Relaxed structures: AlP/In0.625Ga0.375As0.1875P0.8125 on GaAs(001)

Each layer is strained to the substrate's lattice, and an alloy is one quasirandom cell.

A superlattice of the two layers (Al24As4Ga7In17P44), relaxed in r2SCAN:
96
Lattice="7.9917 0 0 0 7.9917 0 0 0 33.3813" pbc="T T T"
Al 0.02 0.013 0.691
Al 3.981 0.018 0.683
Al 0.009 3.988 0.692
Al 3.992 3.983 0.684
P 2.003 0.003 2.012
P 5.994 0.022 1.976
P 2.002 3.997 2.005
P 5.994 3.98 1.987
Al 2.001 2.002 3.313
Al 5.995 1.998 3.309
Al 2.002 5.994 3.309
Al 5.994 5.998 3.278
P 0.001 1.999 4.616
P 3.999 1.999 4.617
P 4.005 5.996 4.606
P 7.987 5.996 4.602
Al 4 -0.001 5.919
Al 4 3.999 5.917
Al 7.991 4 5.915
Al 0 7.991 5.917
P 1.999 -0.001 7.223
P 5.996 0 7.227
P 1.999 3.998 7.221
P 5.996 3.997 7.225
Al 1.999 1.999 8.531
Al 5.995 2 8.532
Al 1.999 5.994 8.53
Al 5.995 5.993 8.531
P 0 2 9.84
P 3.998 2 9.84
P 0.001 5.992 9.836
P 3.997 5.992 9.836
Al 0.001 3.999 11.149
Al 3.996 3.998 11.149
Al 3.999 7.989 11.142
Al 7.989 7.989 11.142
P 1.998 7.989 12.441
P 1.998 3.998 12.458
P 5.994 4.003 12.458
P 5.994 7.984 12.456
Al 1.998 1.988 13.751
Al 5.994 1.997 13.752
Al 1.998 6.003 13.76
Al 5.993 5.994 13.782
P 0 1.987 15.031
P 3.996 1.987 15.03
P 0.012 6.002 15.062
P 3.983 6.003 15.06
In 4.008 0.014 16.607
In 7.977 0.013 16.608
In 0.027 3.98 16.574
In 3.967 3.98 16.571
P 5.991 4 18.036
P 1.999 3.915 18.144
As 1.998 0.095 18.246
P 5.991 7.982 18.151
In 5.985 2.05 19.602
Ga 1.999 2.1 19.634
In 5.991 5.935 19.622
In 1.996 5.916 19.674
P 0.094 2.12 21.024
P 3.895 2.116 21.043
P 4.01 5.877 21.178
P 7.973 5.878 21.176
In 3.99 0.039 22.491
In 0 0.051 22.472
Ga 0.018 3.946 22.524
Ga 3.968 3.954 22.536
P 5.996 3.876 23.809
P 1.985 3.971 23.912
P 5.999 0.118 23.985
As 1.986 7.986 24.1
Ga 5.995 2.05 25.313
Ga 1.95 5.888 25.337
In 6.029 5.943 25.288
Ga 1.995 2.075 25.365
P 7.978 2.047 26.64
P 4.009 2.051 26.638
P 0.093 5.943 26.758
As 3.897 5.946 26.764
In 0.011 0.039 28.176
In 3.993 0.085 28.219
In 3.971 3.911 28.339
In 0.032 3.95 28.295
P 6.01 0.008 29.712
P 6.009 3.986 29.783
As 1.988 0.129 29.852
P 1.989 3.87 29.895
In 6.009 1.979 31.28
In 2 5.966 31.294
In 5.996 6.012 31.259
Ga 1.99 2.036 31.358
P 3.921 2.001 32.738
P 0.082 2.001 32.759
P 4.008 5.997 32.813
P 7.985 5.997 32.816
